Relaxed point defects in FeCr11Si24 (C222)

Each is one defect in a periodic cell, named by the atoms that it adds and removes. Nearby atoms may have rearranged, and its site needn't be the most stable one. Unless it was free, the lattice is the bulk crystal's, which may come from another functional.

One interstitial H atom (Cr22Fe2HSi48, net moment 1 μB), relaxed in r2SCAN with the lattice free:
73
Lattice="8.7141 -0.0076 0.0023 4.3504 7.5828 -0.007 17.4315 -0.0288 12.6832" pbc="T T T"
Si 2.167 1.231 0.01
Si 8.714 2.622 0.04
Si 4.362 5.032 0.002
Si 10.909 6.323 0.014
Fe 13.123 7.437 0.175
Si 7.637 0.614 2.113
Si 11.98 0.617 2.117
Cr 5.448 1.877 2.108
Cr 9.799 1.903 2.12
Si 11.982 3.143 2.113
Si 7.615 3.15 2.132
Si 5.441 4.403 2.106
Si 9.798 4.413 2.112
Cr 11.971 5.644 2.127
Cr 7.631 5.68 2.11
Si 9.805 6.936 2.112
Si 14.177 6.916 2.14
Si 9.796 0.624 4.23
Si 14.173 0.611 4.221
Cr 7.639 1.898 4.211
Cr 11.98 1.868 4.228
Si 9.803 3.148 4.22
Si 14.153 3.139 4.218
Si 11.985 4.403 4.224
Si 16.35 4.408 4.223
Cr 9.809 5.685 4.226
Cr 14.15 5.65 4.21
Si 11.99 6.931 4.216
Si 16.334 6.937 4.213
Fe 8.718 -0.013 6.317
Cr 13.076 -0.018 6.335
Si 15.247 1.239 6.319
Si 13.072 2.513 6.334
Si 17.433 2.522 6.33
Cr 10.894 3.778 6.334
Cr 15.25 3.775 6.323
Si 13.07 5.024 6.33
Si 17.431 5.036 6.332
Si 15.257 6.309 6.307
Si 19.603 6.309 6.346
Si 10.902 1.242 6.353
Si 16.357 0.617 8.436
Cr 14.159 1.871 8.435
Si 16.342 3.156 8.424
Si 14.157 4.404 8.438
Si 18.516 4.413 8.444
Cr 20.705 5.647 8.448
Cr 16.338 5.684 8.433
Si 18.526 6.937 8.446
Si 22.854 6.92 8.41
Si 20.692 0.605 8.457
Cr 18.511 1.898 8.454
Si 20.703 3.134 8.452
Si 18.554 0.575 10.535
Cr 16.355 1.941 10.504
Si 22.86 3.139 10.549
Si 18.519 3.155 10.546
Si 25.065 4.406 10.544
Cr 22.862 5.652 10.535
Si 22.899 0.611 10.555
Cr 20.698 1.859 10.563
Si 20.703 4.399 10.564
Cr 18.53 5.683 10.563
Si 20.718 6.916 10.558
Si 25.061 6.917 10.558
H 17.254 1.208 11.612
Si 23.959 1.216 12.671
Si 21.783 2.489 12.674
Cr 19.604 3.759 12.671
Cr 23.973 3.753 12.67
Si 26.147 5.051 12.672
Si 23.961 6.282 12.676
Cr 26.143 7.548 12.674
